Relaxed structures from a DFT study of interstitial Co inside the layer in free-standing monolayer 1T-SnS2

They can include metastable forms and reference structures, such as a clean host or a free molecule. Learned potentials proposed many of the starting structures, and made any amorphous part.

A slab (CoS72Sn36, charge +2, net moment 3 μB), relaxed in r2SCAN+rVV10:
109
Lattice="21.931 0 0 -10.9655 18.9928 0 0 0 19" pbc="T T F"
S 7.11 16.898 7.643
S 11.168 16.9 7.644
S 20.105 1.01 7.689
S 1.955 1.121 7.681
S 16.322 1.121 7.679
S 5.535 1.074 7.808
S 9.138 1.073 7.845
S 12.741 1.074 7.806
S 0.014 4.228 7.774
S 18.262 4.227 7.773
S 3.696 4.265 7.821
S 14.581 4.265 7.819
S -1.827 7.393 7.848
S -7.253 16.857 7.821
S 3.599 16.856 7.82
S 7.327 4.261 7.867
S 10.949 4.261 7.866
S 1.844 7.405 7.872
S 5.51 7.436 7.921
S 9.137 7.444 7.949
S 12.766 7.435 7.919
S 16.432 7.405 7.871
S -3.665 10.549 7.902
S 0.011 10.549 7.902
S -5.504 13.697 7.92
S -1.827 13.706 7.891
S 1.849 13.697 7.92
S -3.637 16.877 7.856
S -0.017 16.876 7.856
S 3.685 10.576 7.967
S 14.592 10.576 7.966
S 7.347 10.652 8.08
S 10.93 10.65 8.079
S 5.58 13.69 8.077
S 12.697 13.69 8.077
Co 9.139 16.351 8.341
S 9.138 14.049 8.533
Sn 0.141 0.044 9.008
Sn 18.136 0.044 9.005
Sn 3.724 0.023 9.238
Sn 14.553 0.023 9.235
Sn 1.854 3.189 9.231
Sn 16.422 3.189 9.23
Sn 20.104 3.16 9.195
Sn 7.332 0.013 9.312
Sn 10.945 0.012 9.312
Sn 5.501 3.182 9.301
Sn 9.138 3.177 9.331
Sn 12.776 3.182 9.299
Sn -3.652 6.323 9.296
Sn -0.003 6.323 9.297
Sn 3.655 6.331 9.339
Sn 14.621 6.331 9.338
Sn -5.43 15.831 9.337
Sn -1.827 15.828 9.342
Sn 1.776 15.831 9.337
Sn -9.032 15.869 9.317
Sn 5.378 15.87 9.315
Sn 7.312 6.331 9.384
Sn 10.964 6.331 9.382
Sn -5.468 9.483 9.381
Sn -1.828 9.483 9.353
Sn 1.813 9.482 9.383
Sn 5.46 9.471 9.45
Sn 12.816 9.47 9.447
Sn -3.639 12.65 9.372
Sn -0.016 12.65 9.372
Sn 9.138 9.472 9.491
Sn -7.259 12.649 9.457
Sn 3.603 12.649 9.456
Sn 7.218 12.595 9.695
Sn 11.057 12.595 9.693
S 9.139 17.73 10.408
S -0.015 2.006 10.611
S 18.292 2.006 10.61
S 3.638 2.099 10.721
S 14.638 2.099 10.719
S -1.828 5.208 10.73
S -9.164 17.98 10.671
S 5.51 17.981 10.668
S 7.304 2.115 10.783
S 10.973 2.115 10.782
S 1.804 5.229 10.759
S 16.472 5.229 10.758
S 5.468 5.262 10.81
S 9.139 5.269 10.834
S 12.808 5.261 10.808
S -3.641 8.4 10.813
S -0.015 8.4 10.813
S -1.828 11.59 10.837
S -7.283 14.813 10.846
S -3.645 14.777 10.824
S -0.01 14.777 10.824
S 3.629 14.813 10.846
Sn 9.138 15.337 10.821
S -1.827 17.948 10.794
S -5.487 17.959 10.767
S 1.834 17.959 10.766
S 3.619 8.4 10.86
S 7.296 8.428 10.912
S 10.981 8.427 10.911
S 14.657 8.4 10.859
S -5.441 11.592 10.877
S 1.785 11.592 10.877
S 5.375 11.537 11.009
S 12.9 11.536 11.006
S 9.139 11.615 11.065
S 6.942 14.659 11.356
S 11.334 14.659 11.357

A slab (CoS72Sn36, charge +2, net moment 1 μB), relaxed in r2SCAN+rVV10:
109
Lattice="21.931 0 0 -10.9655 18.9928 0 0 0 19" pbc="T T F"
S 20.104 0.977 7.699
S 1.982 1.1 7.696
S 16.295 1.098 7.699
S 5.542 1.062 7.848
S 12.735 1.061 7.85
S 0.021 4.214 7.756
S 18.255 4.213 7.756
S 3.701 4.252 7.812
S 14.575 4.251 7.812
S -1.828 7.389 7.828
S 1.839 7.398 7.848
S 16.437 7.398 7.848
S 7.078 16.806 7.81
S 11.207 16.812 7.796
S 9.138 1.063 7.881
S 7.328 4.246 7.858
S 10.948 4.246 7.859
S 5.502 7.424 7.876
S 9.138 7.429 7.884
S 12.774 7.425 7.875
S -3.659 10.555 7.899
S 0.004 10.555 7.899
S 3.661 10.577 7.937
S 14.614 10.578 7.936
S -5.488 13.71 7.948
S -1.828 13.713 7.923
S 1.832 13.71 7.948
S -7.233 16.859 7.895
S -3.631 16.877 7.909
S -0.024 16.877 7.909
S 3.579 16.859 7.897
S 7.328 10.639 7.977
S 10.946 10.64 7.976
S 5.509 13.718 8.06
S 12.765 13.721 8.058
Co 9.146 16.375 8.306
S 9.135 14.082 8.375
Sn 0.181 0.055 9.037
Sn 18.096 0.051 9.041
Sn 20.103 3.15 9.169
Sn 1.861 3.193 9.228
Sn 16.415 3.192 9.228
Sn 3.743 0.022 9.3
Sn 14.534 0.022 9.303
Sn 5.507 3.186 9.311
Sn 9.138 3.182 9.341
Sn 12.769 3.186 9.311
Sn -0.005 6.316 9.274
Sn 3.655 6.332 9.313
Sn 7.313 6.338 9.342
Sn 10.962 6.338 9.342
Sn 14.62 6.332 9.313
Sn 18.28 6.316 9.274
Sn -1.828 9.477 9.343
Sn 7.338 0.014 9.363
Sn 10.938 0.014 9.363
Sn -5.464 9.475 9.361
Sn 1.808 9.475 9.362
Sn 5.455 9.471 9.388
Sn 9.138 9.483 9.386
Sn 12.82 9.472 9.387
Sn -3.635 12.645 9.391
Sn -0.02 12.645 9.391
Sn -5.415 15.831 9.394
Sn -1.827 15.827 9.391
Sn 1.76 15.831 9.394
Sn -8.993 15.862 9.423
Sn 5.338 15.862 9.425
Sn -7.249 12.638 9.453
Sn 3.593 12.638 9.454
Sn 7.204 12.602 9.564
Sn 11.07 12.604 9.562
S 9.142 17.729 10.216
S -0.012 2.025 10.611
S 18.289 2.024 10.612
S 3.643 2.124 10.74
S 14.633 2.125 10.742
S -1.828 5.2 10.705
S 1.808 5.237 10.743
S 16.468 5.237 10.742
Sn 9.137 15.323 10.65
S -9.138 18.009 10.742
S 5.482 18.008 10.747
S 7.307 2.136 10.808
S 10.969 2.136 10.808
S 5.475 5.284 10.79
S 9.138 5.296 10.809
S 12.8 5.285 10.79
S -3.642 8.389 10.796
S -0.014 8.388 10.796
S 3.63 8.403 10.826
S 14.645 8.404 10.825
S 7.309 8.452 10.84
S 10.967 8.453 10.839
S -1.828 11.571 10.848
S -5.47 17.962 10.829
S -1.828 17.952 10.848
S 1.814 17.962 10.83
S 5.407 11.533 10.948
S 12.867 11.535 10.945
S -5.444 11.571 10.878
S 1.787 11.57 10.878
S 9.138 11.652 10.928
S -7.255 14.78 10.905
S -3.638 14.762 10.869
S -0.018 14.762 10.869
S 3.6 14.779 10.906
S 6.974 14.641 11.304
S 11.303 14.643 11.301

A slab (CoS72Sn36, net moment 1 μB), relaxed in r2SCAN+rVV10:
109
Lattice="21.931 0 0 -10.9655 18.9928 0 0 0 19" pbc="T T F"
S 20.035 1.082 7.938
S 1.851 1.204 7.883
S -0.042 4.291 7.93
S 3.719 4.296 7.931
S 1.832 7.438 7.929
S 10.962 16.766 7.94
S 5.535 1.086 7.96
S 9.151 1.06 8.007
S 12.792 1.061 8.007
S 16.432 1.056 8.003
S 7.303 4.21 8.019
S 10.965 4.217 8.015
S 14.626 4.215 8.013
S 18.291 4.206 8.014
S -1.85 7.415 7.965
S 5.513 7.416 7.969
S 9.143 7.377 8.004
S 12.795 7.378 8.011
S 16.448 7.376 8
S 10.971 10.543 8.008
S 14.617 10.544 8.006
S -3.664 10.556 7.98
S -0.009 10.576 7.958
S 3.666 10.575 7.96
S 7.321 10.553 7.985
S -5.478 13.7 7.993
S -1.831 13.724 7.981
S 1.827 13.733 7.972
S 5.484 13.719 7.982
S 9.13 13.69 7.996
S 12.792 13.726 8.042
S -7.31 16.801 7.955
S -3.65 16.875 7.993
S 0.001 16.894 7.992
S 3.65 16.891 7.992
S 7.3 16.868 7.991
Sn 10.79 18.861 9.22
Sn 1.845 3.337 9.323
Sn -7.168 18.889 9.278
Sn -0.006 6.39 9.406
Sn 3.67 6.396 9.409
Sn -1.832 9.515 9.435
Sn 1.828 9.523 9.41
Sn 5.49 9.515 9.44
Sn 0 12.671 9.434
Sn 3.652 12.669 9.435
Sn 10.973 0.002 9.474
Sn 14.61 0.001 9.472
Sn -1.787 3.169 9.485
Sn 5.453 3.169 9.493
Sn 9.132 3.17 9.485
Sn 12.795 3.167 9.481
Sn 16.459 3.167 9.481
Sn -3.646 6.329 9.462
Sn 7.309 6.329 9.469
Sn 10.967 6.326 9.478
Sn 14.625 6.325 9.475
Sn -5.477 9.487 9.462
Sn 9.137 9.486 9.467
Sn 12.795 9.486 9.478
Sn 7.304 12.649 9.459
Sn 10.962 12.641 9.486
Sn 14.627 12.642 9.482
Sn -3.652 12.655 9.455
Sn -5.464 15.791 9.466
Sn -1.82 15.825 9.452
Sn 1.825 15.83 9.45
Sn 5.47 15.82 9.452
Sn 9.108 15.775 9.467
Sn -3.618 18.987 9.469
Sn 7.266 18.98 9.465
Sn 12.794 15.809 9.552
Co 1.769 0.784 10.29
S 7.297 2.105 10.938
S 10.964 2.108 10.944
S 14.626 2.108 10.942
S 18.295 2.096 10.93
S -1.803 5.302 10.912
S 5.462 5.3 10.918
S 9.136 5.279 10.944
S 12.797 5.273 10.945
S 16.459 5.276 10.939
S 1.837 5.381 10.85
S -3.642 8.443 10.918
S 7.3 8.443 10.924
S 10.964 8.434 10.94
S 14.63 8.434 10.937
S 0.001 8.479 10.888
S 3.658 8.483 10.892
S -5.464 11.584 10.931
S -1.822 11.615 10.91
S 1.827 11.616 10.896
S 5.475 11.613 10.915
S 9.123 11.584 10.935
S 12.795 11.586 10.948
S -3.639 14.766 10.929
S 0.003 14.771 10.915
S 3.647 14.77 10.916
S 7.287 14.758 10.932
S -5.468 17.945 10.893
S -1.81 17.928 10.937
S 1.827 17.933 10.934
S 5.465 17.925 10.935
S 9.12 17.924 10.882
S 0.119 2.302 10.964
S 3.554 2.264 10.973
S -7.264 14.722 10.951
S 10.918 14.727 10.953
S -9.041 17.735 11.117

A slab (CoS72Sn36, net moment 1 μB), relaxed in r2SCAN+rVV10:
109
Lattice="21.931 0 0 -10.9655 18.9928 0 0 0 19" pbc="T T F"
S 1.946 0.965 7.881
S 5.564 1.057 7.929
S -0.1 4.283 7.939
S 3.715 4.268 7.937
S -7.278 16.791 7.931
S -3.614 16.855 7.928
S 9.173 1.062 7.965
S 12.802 1.062 7.982
S 16.432 1.061 7.996
S 20.034 1.096 7.959
S 7.29 4.216 8.016
S 10.957 4.227 8.003
S 14.616 4.229 8.01
S 18.284 4.218 8.045
S -1.847 7.407 7.997
S 1.821 7.404 7.991
S 5.492 7.401 8.004
S 9.131 7.385 8.016
S 12.785 7.389 8.015
S 16.438 7.387 8.012
S -3.66 10.543 7.986
S 0.001 10.55 7.981
S 3.666 10.553 7.992
S 7.316 10.551 8.009
S 10.963 10.555 8.019
S 14.61 10.552 8.007
S -5.473 13.677 7.97
S -1.814 13.697 7.959
S 1.842 13.711 7.972
S 5.492 13.712 7.993
S 9.137 13.705 8.009
S 12.787 13.73 8.022
S 10.966 16.824 7.964
S 0.025 16.88 7.958
S 3.663 16.884 7.981
S 7.302 16.883 7.996
Sn 1.802 3.383 9.215
Sn -7.173 18.894 9.321
Sn 10.807 18.923 9.285
Sn -3.643 12.648 9.44
Sn 0.008 12.662 9.434
Sn -5.435 15.783 9.409
Sn -1.805 15.815 9.409
Sn 1.835 15.824 9.434
Sn -3.602 18.97 9.405
Sn 0.018 18.988 9.435
Sn 14.613 0.002 9.456
Sn 18.236 0.003 9.469
Sn 5.465 3.13 9.486
Sn 9.132 3.16 9.464
Sn 12.782 3.166 9.465
Sn 16.428 3.17 9.486
Sn 7.306 6.322 9.483
Sn 10.958 6.331 9.479
Sn 14.61 6.335 9.483
Sn 18.26 6.346 9.489
Sn -0.03 6.384 9.467
Sn 3.666 6.377 9.466
Sn -1.836 9.51 9.459
Sn 1.828 9.513 9.452
Sn 5.489 9.507 9.474
Sn 9.138 9.495 9.484
Sn 12.788 9.498 9.482
Sn 16.44 9.504 9.47
Sn -7.311 12.665 9.471
Sn 3.659 12.664 9.45
Sn 7.309 12.656 9.475
Sn 10.972 12.666 9.488
Sn 5.477 15.823 9.454
Sn 9.115 15.799 9.472
Sn -9.12 15.853 9.495
Sn 20.088 3.174 9.554
Co 1.624 1.246 10.29
S -5.399 17.88 10.849
S 7.32 2.076 10.913
S 10.96 2.098 10.92
S 14.592 2.106 10.933
S 1.825 5.298 10.88
S 5.46 5.267 10.931
S 9.132 5.267 10.942
S 12.782 5.273 10.941
S 7.305 8.439 10.945
S 10.961 8.44 10.948
S 14.616 8.448 10.944
S -3.666 8.467 10.937
S 0 8.469 10.931
S 3.653 8.464 10.936
S -5.476 11.616 10.925
S -1.818 11.612 10.914
S 1.829 11.616 10.915
S 5.478 11.611 10.935
S 9.136 11.61 10.947
S 12.797 11.609 10.948
S -7.279 14.779 10.92
S -3.621 14.751 10.891
S 0.008 14.77 10.895
S 3.652 14.771 10.915
S 7.293 14.763 10.939
S 10.967 14.788 10.941
S -1.796 17.919 10.887
S 1.831 17.93 10.911
S 5.469 17.928 10.931
S 9.136 17.922 10.897
S 3.762 1.913 10.965
S 18.21 2.096 10.954
S -1.842 5.34 10.954
S 16.43 5.286 10.952
S -8.955 17.949 10.976
S -0.221 2.131 11.119

A slab (CoS72Sn36, net moment 1 μB), relaxed in r2SCAN+rVV10:
109
Lattice="21.931 0 0 -10.9655 18.9928 0 0 0 19" pbc="T T F"
S 11.097 16.703 7.882
S 19.881 1.05 8.034
S 12.817 13.655 8.049
S -7.244 16.904 8.048
S 7.231 17.048 8.023
S 1.854 1.067 8.12
S 5.51 1.071 8.071
S 9.14 1.068 8.087
S 12.76 1.076 8.108
S 16.358 1.1 8.149
S 0.008 4.199 8.07
S 3.679 4.232 8.067
S 7.32 4.228 8.087
S 10.962 4.229 8.106
S 14.591 4.24 8.112
S 18.244 4.214 8.087
S -1.829 7.379 8.061
S 1.831 7.382 8.058
S 5.492 7.386 8.068
S 9.141 7.385 8.087
S 12.787 7.387 8.091
S 16.444 7.377 8.082
S -3.65 10.542 8.062
S 0.004 10.549 8.055
S 7.314 10.534 8.064
S 10.966 10.537 8.073
S 14.634 10.527 8.069
S 3.661 10.553 8.056
S -5.462 13.707 8.051
S -1.817 13.717 8.059
S 1.829 13.722 8.055
S 5.498 13.727 8.06
S 9.127 13.709 8.105
S -3.624 16.887 8.065
S 0.007 16.894 8.076
S 3.647 16.914 8.08
Co 9.408 17.861 8.71
Sn -9.12 15.82 9.448
Sn 3.72 0.002 9.535
Sn 7.329 0.001 9.543
Sn 20.084 3.134 9.514
Sn 1.865 3.2 9.536
Sn -0.003 6.324 9.52
Sn 3.664 6.343 9.53
Sn 18.277 6.324 9.538
Sn -5.474 9.489 9.538
Sn -1.822 9.491 9.524
Sn 1.829 9.497 9.519
Sn 5.481 9.494 9.528
Sn 9.14 9.492 9.549
Sn 12.8 9.493 9.546
Sn -7.294 12.649 9.518
Sn 7.3 12.63 9.531
Sn 10.991 12.631 9.534
Sn -3.644 12.657 9.521
Sn 0.006 12.66 9.521
Sn 3.657 12.671 9.514
Sn -5.459 15.822 9.514
Sn -1.815 15.825 9.532
Sn 1.833 15.83 9.53
Sn 5.498 15.857 9.504
Sn 10.95 0.006 9.561
Sn 14.561 0.021 9.589
Sn 5.5 3.175 9.551
Sn 9.137 3.174 9.567
Sn 12.774 3.18 9.59
Sn 16.404 3.201 9.593
Sn 7.313 6.337 9.552
Sn 10.962 6.338 9.568
Sn 14.611 6.346 9.566
Sn 18.125 0.07 9.678
Sn 9.158 15.659 9.714
Sn 0.208 0.089 9.782
S 3.676 2.115 11.011
S 7.312 2.112 11.021
S 10.945 2.114 11.041
S -1.819 5.256 10.986
S 1.838 5.293 10.998
S 5.482 5.287 11.011
S 9.129 5.287 11.03
S 12.781 5.297 11.043
S 16.439 5.31 11.035
S -3.643 8.438 11
S 0.005 8.436 10.987
S 3.654 8.448 10.994
S 7.304 8.449 11.01
S 10.965 8.451 11.021
S 14.625 8.454 11.02
S -5.471 11.608 10.994
S -1.818 11.603 10.988
S 1.835 11.608 10.984
S 5.475 11.602 10.993
S 9.145 11.602 11.007
S 12.808 11.598 11.007
S 7.262 14.746 11.037
S 11.036 14.736 11.042
S -7.315 14.78 10.958
S -3.647 14.766 10.991
S 0.009 14.766 10.995
S 3.672 14.776 10.979
S -5.451 17.933 11.006
S -1.83 17.931 11.016
S 1.791 17.928 11.03
S 14.579 2.134 11.07
S 0.015 2.186 11.063
S 18.239 2.182 11.069
S -9.031 17.885 11.061
S 5.389 17.921 11.067
S 9.001 17.995 11.118

A slab (CoS72Sn36, net moment 3 μB), relaxed in r2SCAN+rVV10:
109
Lattice="21.931 0 0 -10.9655 18.9928 0 0 0 19" pbc="T T F"
S 11.211 16.742 7.837
S 19.969 1.028 8.109
S 12.821 13.644 8.132
S -7.23 16.903 8.137
S 7.286 17.011 8.109
S 1.839 1.084 8.198
S 5.506 1.066 8.163
S 9.138 1.067 8.184
S 12.76 1.066 8.194
S 16.35 1.111 8.191
S 0.013 4.215 8.18
S 3.668 4.24 8.167
S 7.321 4.23 8.183
S 10.954 4.231 8.194
S 14.599 4.247 8.194
S 18.243 4.224 8.178
S -1.828 7.382 8.173
S 1.827 7.377 8.171
S 5.488 7.386 8.171
S 9.138 7.377 8.18
S 12.787 7.385 8.183
S 16.447 7.374 8.181
S -3.644 10.548 8.17
S 7.302 10.537 8.162
S 10.972 10.532 8.157
S 14.629 10.531 8.167
S -0.003 10.555 8.168
S 3.663 10.561 8.168
S -5.463 13.71 8.158
S -1.818 13.714 8.169
S 1.832 13.724 8.17
S 5.495 13.714 8.174
S 9.121 13.698 8.184
S -3.632 16.891 8.169
S 0.011 16.895 8.18
S 3.636 16.915 8.176
Co 9.501 17.75 8.512
Sn -9.084 15.798 9.537
Sn 3.716 0.005 9.621
Sn 7.328 0.004 9.644
Sn 1.866 3.217 9.639
Sn 5.498 3.177 9.649
Sn 20.082 3.176 9.639
Sn -3.658 6.334 9.644
Sn -0.003 6.338 9.638
Sn 3.663 6.347 9.64
Sn -5.474 9.489 9.642
Sn -1.823 9.496 9.637
Sn 1.827 9.5 9.634
Sn 5.476 9.488 9.636
Sn 9.138 9.485 9.643
Sn 12.801 9.485 9.641
Sn -7.286 12.64 9.619
Sn 7.286 12.611 9.633
Sn 10.993 12.616 9.613
Sn -3.641 12.657 9.631
Sn 0.004 12.662 9.636
Sn 3.65 12.666 9.633
Sn -5.449 15.822 9.621
Sn -1.815 15.828 9.641
Sn 1.824 15.833 9.641
Sn 5.461 15.844 9.641
Sn 10.952 0.008 9.66
Sn 14.566 0.023 9.666
Sn 18.139 0.082 9.664
Sn 9.136 3.173 9.662
Sn 12.773 3.18 9.674
Sn 16.405 3.203 9.667
Sn 7.312 6.335 9.651
Sn 10.961 6.335 9.66
Sn 14.61 6.343 9.66
Sn 0.17 0.121 9.816
Sn 9.113 15.631 9.79
S 9.106 17.955 11.045
S 3.656 2.105 11.105
S 7.313 2.109 11.119
S 10.943 2.114 11.136
S 14.599 2.126 11.145
S 18.235 2.137 11.135
S -1.825 5.283 11.11
S 1.834 5.293 11.113
S 5.48 5.29 11.115
S 9.13 5.285 11.126
S 12.782 5.299 11.135
S 16.442 5.298 11.128
S -3.643 8.438 11.111
S -0.001 8.439 11.106
S 3.659 8.444 11.109
S 7.301 8.445 11.112
S 10.97 8.448 11.115
S 14.618 8.448 11.119
S -5.473 11.612 11.102
S -1.822 11.606 11.104
S 1.832 11.614 11.104
S 5.473 11.599 11.108
S 9.145 11.617 11.096
S 12.805 11.601 11.098
S -7.303 14.77 11.065
S -3.652 14.766 11.102
S 0.01 14.768 11.109
S 3.649 14.77 11.109
S 11.026 14.753 11.089
S -9.078 17.893 11.102
S -5.465 17.934 11.103
S -1.83 17.941 11.121
S 1.807 17.935 11.128
S 5.442 17.965 11.134
S 0.02 2.164 11.163
S 7.28 14.732 11.155

A slab (CoS72Sn36, charge +1, net moment 2 μB), relaxed in r2SCAN+rVV10:
109
Lattice="21.931 0 0 -10.9655 18.9928 0 0 0 19" pbc="T T F"
S 5.525 1.09 7.867
S 9.146 1.06 7.917
S 12.791 1.063 7.916
S 16.438 1.062 7.908
S 20.061 1.093 7.856
S 7.306 4.215 7.915
S 10.964 4.219 7.919
S 14.621 4.22 7.918
S 18.28 4.218 7.912
S -0.019 4.253 7.885
S 3.676 4.253 7.887
S -1.842 7.4 7.89
S 1.828 7.414 7.867
S 5.498 7.399 7.887
S 9.141 7.377 7.909
S 12.794 7.379 7.919
S 16.446 7.379 7.913
S 10.971 10.54 7.914
S 14.619 10.541 7.919
S -3.663 10.552 7.901
S -0.008 10.568 7.88
S 3.662 10.568 7.876
S 7.319 10.551 7.893
S -5.48 13.703 7.918
S -1.835 13.725 7.903
S 1.826 13.731 7.888
S 5.49 13.724 7.892
S 9.139 13.702 7.908
S 12.796 13.714 7.946
S -7.328 16.809 7.912
S 10.99 16.808 7.904
S -3.661 16.882 7.924
S -0.003 16.894 7.909
S 3.655 16.894 7.903
S 7.317 16.882 7.909
S 1.83 1.092 7.956
Sn -7.128 18.903 9.201
Sn 10.787 18.906 9.185
Sn -0.01 6.394 9.346
Sn 3.666 6.393 9.347
Sn 1.828 9.524 9.336
Sn 3.653 12.669 9.349
Sn 10.98 0.002 9.386
Sn 14.607 0.002 9.381
Sn -1.826 3.192 9.376
Sn 5.481 3.192 9.383
Sn 9.142 3.174 9.388
Sn 12.793 3.17 9.389
Sn 16.444 3.174 9.383
Sn 1.828 3.331 9.351
Sn -3.657 6.338 9.377
Sn 7.313 6.338 9.374
Sn 10.967 6.329 9.385
Sn 14.62 6.329 9.386
Sn -5.478 9.485 9.381
Sn -1.831 9.514 9.357
Sn 5.487 9.515 9.351
Sn 9.135 9.485 9.374
Sn 12.794 9.481 9.39
Sn -3.646 12.649 9.377
Sn 7.302 12.649 9.366
Sn 10.956 12.626 9.391
Sn 14.632 12.626 9.398
Sn 0.003 12.669 9.355
Sn -5.45 15.777 9.401
Sn -1.812 15.82 9.378
Sn 1.828 15.828 9.366
Sn 5.468 15.821 9.365
Sn 9.107 15.778 9.387
Sn -3.596 18.985 9.39
Sn 7.252 18.986 9.376
Sn 12.794 15.758 9.462
Co 1.828 0.649 10.472
S 7.283 2.104 10.842
S 18.303 2.102 10.833
S -1.805 5.284 10.834
S 5.462 5.287 10.835
S 9.128 5.275 10.85
S 16.459 5.273 10.849
S 1.828 5.391 10.821
S -3.64 8.439 10.84
S 7.297 8.441 10.834
S 10.959 8.435 10.85
S -0.001 8.478 10.818
S 3.659 8.48 10.816
S -1.819 11.614 10.833
S 1.83 11.617 10.816
S 5.477 11.615 10.825
S 9.12 11.588 10.843
S 0.008 14.77 10.836
S 3.652 14.771 10.83
S 7.291 14.767 10.846
S -5.47 17.95 10.826
S 1.83 17.933 10.848
S 5.469 17.93 10.847
S 9.127 17.952 10.81
S 10.959 2.108 10.854
S 14.629 2.107 10.85
S 0.095 2.22 10.899
S 3.562 2.224 10.902
S 12.793 5.272 10.855
S 14.627 8.434 10.853
S -5.465 11.587 10.852
S 12.792 11.591 10.859
S -7.267 14.722 10.877
S 10.92 14.724 10.87
S -3.634 14.765 10.859
S -1.81 17.931 10.859
S -9.138 17.657 11.144

A slab (CoS72Sn36, charge +1, net moment 2 μB), relaxed in r2SCAN+rVV10:
109
Lattice="21.931 0 0 -10.9655 18.9928 0 0 0 19" pbc="T T F"
S 1.881 1.086 7.828
S 5.5 1.064 7.796
S 9.136 1.06 7.779
S 12.774 1.063 7.784
S 16.397 1.085 7.815
S 0.008 4.197 7.823
S 3.672 4.233 7.796
S 7.313 4.224 7.787
S 10.959 4.224 7.782
S 14.605 4.234 7.784
S 18.273 4.197 7.817
S -1.826 7.378 7.784
S 1.828 7.382 7.787
S 5.486 7.384 7.783
S 9.137 7.382 7.786
S 12.788 7.385 7.778
S 16.45 7.383 7.782
S 7.307 10.529 7.793
S 10.968 10.531 7.793
S -3.656 10.553 7.776
S 0.001 10.552 7.776
S 3.66 10.555 7.786
S 14.616 10.557 7.785
S 9.139 13.645 7.817
S -5.492 13.724 7.788
S -1.828 13.719 7.776
S 1.836 13.721 7.783
S 5.508 13.724 7.819
S 12.768 13.727 7.824
S -7.331 16.901 7.826
S -3.662 16.885 7.787
S 0.004 16.884 7.782
S 3.676 16.898 7.816
S 20.107 1.005 7.879
S 7.363 16.905 7.876
S 10.916 16.908 7.882
Sn 10.943 0 9.248
Sn 14.61 6.352 9.247
Sn -5.478 9.5 9.244
Sn -1.828 9.501 9.243
Sn 1.823 9.5 9.246
Sn -3.652 12.661 9.245
Sn -0.003 12.661 9.243
Sn -1.828 15.822 9.244
Co 9.14 17.941 9.195
Sn 3.742 0.006 9.295
Sn 7.333 0 9.254
Sn 14.534 0.006 9.28
Sn 20.104 3.15 9.29
Sn 1.877 3.24 9.294
Sn 5.507 3.18 9.268
Sn 9.138 3.17 9.255
Sn 12.77 3.179 9.257
Sn 16.4 3.24 9.281
Sn -3.652 6.34 9.253
Sn -0.003 6.341 9.258
Sn 7.314 6.329 9.26
Sn 10.962 6.329 9.255
Sn 3.666 6.352 9.257
Sn 5.471 9.477 9.256
Sn 9.138 9.469 9.266
Sn 12.805 9.477 9.253
Sn 7.271 12.582 9.288
Sn 11.005 12.583 9.291
Sn -7.303 12.662 9.259
Sn 3.647 12.661 9.256
Sn -5.478 15.821 9.261
Sn 1.823 15.821 9.253
Sn 5.5 15.837 9.287
Sn 12.775 15.838 9.295
Sn 0.273 0.164 9.43
Sn 18.003 0.163 9.42
Sn 9.137 15.509 9.406
S 3.682 2.127 10.745
S 7.322 2.11 10.726
S 10.959 2.109 10.72
S 14.596 2.126 10.731
S -1.829 5.273 10.729
S 1.843 5.318 10.745
S 5.487 5.285 10.728
S 9.14 5.275 10.723
S 12.791 5.283 10.719
S 16.431 5.316 10.736
S -3.652 8.446 10.714
S -0.004 8.447 10.716
S 3.649 8.446 10.724
S 7.305 8.433 10.727
S 10.972 8.432 10.725
S 14.627 8.444 10.719
S -5.477 11.607 10.716
S -1.827 11.607 10.711
S 1.822 11.609 10.715
S 5.456 11.574 10.742
S 9.137 11.576 10.741
S 12.82 11.572 10.743
S -7.316 14.775 10.733
S -3.652 14.767 10.717
S -0.001 14.768 10.714
S 3.66 14.777 10.727
S -5.439 17.932 10.745
S -1.825 17.932 10.72
S 1.787 17.933 10.735
S 0.05 2.199 10.827
S 18.223 2.197 10.819
S 7.266 14.687 10.816
S 11.006 14.686 10.819
S -9.041 17.942 10.826
S 5.385 17.942 10.815
S 9.138 17.927 11.224
